Relaxed surfaces of NiAgIn4 (P4/mmm)

Miller indices refer to the conventional cell with roughly a = 4.5 Å, c = 6.6 Å. A slab's termination, or an adsorbate's site, needn't be the most stable one. Unless it was free, the lattice is the bulk crystal's, which may come from another functional.

A (101) slab (3 Ag, 12 In and 3 Ni atoms), relaxed in r2SCAN:
18
Lattice="4.4411 0 0 0 7.9337 0 0 0 23.7521" pbc="T T F"
In 0 7.914 7.315
In 2.221 4.374 7.434
Ag 2.221 1.56 8.059
Ni 0 5.5 8.316
In 0 2.964 9.131
In 2.221 6.81 9.07
In 0 5.436 10.916
In 2.221 1.739 10.974
Ni 0 2.962 11.876
Ag 2.221 6.929 11.876
In 0 0.487 12.836
In 2.221 4.184 12.778
In 0 2.959 14.621
In 2.221 7.047 14.682
Ni 0 0.423 15.436
Ag 2.221 4.363 15.693
In 2.221 1.549 16.318
In 0 5.943 16.437

A (101) slab with H added as an adsorbate (6 Ag, 1 H, 24 In and 6 Ni atoms), relaxed in r2SCAN with the first 20 atoms held:
37
Lattice="-8.8821 0 0 -4.4411 -7.9337 0 0 0 23.7521" pbc="T T F"
In -8.882 -0.019 6.065
In -4.441 -0.019 6.065
In -6.662 -3.559 6.184
In -2.221 -3.559 6.184
Ag -11.103 -6.374 6.809
Ag -6.662 -6.374 6.809
Ni -8.882 -2.434 7.066
Ni -4.441 -2.434 7.066
In -6.662 -1.124 7.82
In -2.221 -1.124 7.82
In -8.882 -4.97 7.881
In -4.441 -4.97 7.881
In -11.103 -6.195 9.724
In -6.662 -6.195 9.724
In -8.882 -2.498 9.666
In -4.441 -2.498 9.666
Ni -8.882 -4.972 10.626
Ni -4.441 -4.972 10.626
Ag -6.662 -1.005 10.626
Ag -2.221 -1.005 10.626
In -6.648 -3.724 11.547
In -2.234 -3.724 11.549
In -8.882 -7.462 11.584
In -4.441 -7.444 11.637
In -8.882 -4.967 13.308
In -4.445 -4.98 13.384
In -6.672 -0.895 13.422
In -2.211 -0.889 13.427
Ni -8.886 -7.494 14.209
Ni -4.442 -7.513 14.339
Ag -6.65 -3.542 14.502
Ag -2.237 -3.542 14.5
In -11.063 -6.35 15.078
In -6.71 -6.347 15.088
In -8.884 -2.039 15.321
In -4.442 -1.92 15.287
H -4.401 -7.787 15.834

A (101) slab with H added as an adsorbate (6 Ag, 1 H, 24 In and 6 Ni atoms), relaxed in r2SCAN with the first 20 atoms held:
37
Lattice="-8.8821 0 0 -4.4411 -7.9337 0 0 0 23.7521" pbc="T T F"
In -8.882 -0.019 6.065
In -4.441 -0.019 6.065
In -6.662 -3.559 6.184
In -2.221 -3.559 6.184
Ag -11.103 -6.374 6.809
Ag -6.662 -6.374 6.809
Ni -8.882 -2.434 7.066
Ni -4.441 -2.434 7.066
In -6.662 -1.124 7.82
In -2.221 -1.124 7.82
In -8.882 -4.97 7.881
In -4.441 -4.97 7.881
In -11.103 -6.195 9.724
In -6.662 -6.195 9.724
In -8.882 -2.498 9.666
In -4.441 -2.498 9.666
Ni -8.882 -4.972 10.626
Ni -4.441 -4.972 10.626
Ag -6.662 -1.005 10.626
Ag -2.221 -1.005 10.626
In -6.662 -3.754 11.539
In -8.866 -7.449 11.572
In -4.457 -7.449 11.572
In -2.221 -3.724 11.596
In -8.908 -4.98 13.356
In -4.415 -4.98 13.356
In -2.221 -0.934 13.442
In -6.662 -0.825 13.399
Ni -8.896 -7.48 14.199
Ni -4.427 -7.48 14.199
Ag -6.662 -3.547 14.442
Ag -2.221 -3.546 14.664
In -6.662 -6.393 15.069
In -11.103 -6.47 15.263
In -8.834 -1.919 15.251
In -4.489 -1.919 15.251
H -11.103 -4.77 16.1

A (101) slab with CO added as an adsorbate (6 Ag, 1 C, 24 In, 6 Ni and 1 O atoms), relaxed in r2SCAN with the first 20 atoms held:
38
Lattice="-8.8821 0 0 -4.4411 -7.9337 0 0 0 23.7521" pbc="T T F"
In -8.882 -0.019 6.065
In -4.441 -0.019 6.065
In -6.662 -3.559 6.184
In -2.221 -3.559 6.184
Ag -11.103 -6.374 6.809
Ag -6.662 -6.374 6.809
Ni -8.882 -2.434 7.066
Ni -4.441 -2.434 7.066
In -6.662 -1.124 7.82
In -2.221 -1.124 7.82
In -8.882 -4.97 7.881
In -4.441 -4.97 7.881
In -11.103 -6.195 9.724
In -6.662 -6.195 9.724
In -8.882 -2.498 9.666
In -4.441 -2.498 9.666
Ni -8.882 -4.972 10.626
Ni -4.441 -4.972 10.626
Ag -6.662 -1.005 10.626
Ag -2.221 -1.005 10.626
In -6.64 -3.722 11.519
In -2.242 -3.722 11.519
In -8.882 -7.462 11.575
In -4.441 -7.456 11.683
In -8.882 -4.926 13.262
In -4.441 -4.99 13.384
In -6.681 -0.809 13.458
In -2.201 -0.809 13.458
Ni -8.882 -7.46 14.188
Ag -6.596 -3.513 14.431
Ag -2.286 -3.513 14.431
Ni -4.441 -7.462 14.558
In -10.954 -6.242 15.095
In -6.811 -6.242 15.095
In -8.882 -2.156 15.135
In -4.441 -1.881 15.242
C -4.441 -7.408 16.299
O -4.441 -7.378 17.459

A (101) slab (6 Ag, 24 In and 6 Ni atoms), relaxed in r2SCAN with the first 20 atoms held:
36
Lattice="-8.8821 0 0 -4.4411 -7.9337 0 0 0 23.7521" pbc="T T F"
In -8.882 -0.019 6.065
In -4.441 -0.019 6.065
In -6.662 -3.559 6.184
In -2.221 -3.559 6.184
Ag -11.103 -6.374 6.809
Ag -6.662 -6.374 6.809
Ni -8.882 -2.434 7.066
Ni -4.441 -2.434 7.066
In -6.662 -1.124 7.82
In -2.221 -1.124 7.82
In -8.882 -4.97 7.881
In -4.441 -4.97 7.881
In -11.103 -6.195 9.724
In -6.662 -6.195 9.724
In -8.882 -2.498 9.666
In -4.441 -2.498 9.666
Ni -8.882 -4.972 10.626
Ni -4.441 -4.972 10.626
Ag -6.662 -1.005 10.626
Ag -2.221 -1.005 10.626
In -6.664 -3.733 11.534
In -2.218 -3.733 11.534
In -8.882 -7.446 11.578
In -4.441 -7.444 11.58
In -8.882 -4.985 13.374
In -4.441 -4.973 13.369
In -6.663 -0.865 13.429
In -2.219 -0.865 13.429
Ni -8.882 -7.495 14.212
Ni -4.441 -7.487 14.215
Ag -6.672 -3.556 14.46
Ag -2.21 -3.556 14.46
In -11.107 -6.383 15.145
In -6.657 -6.383 15.145
In -4.441 -1.963 15.235
In -8.882 -1.942 15.252
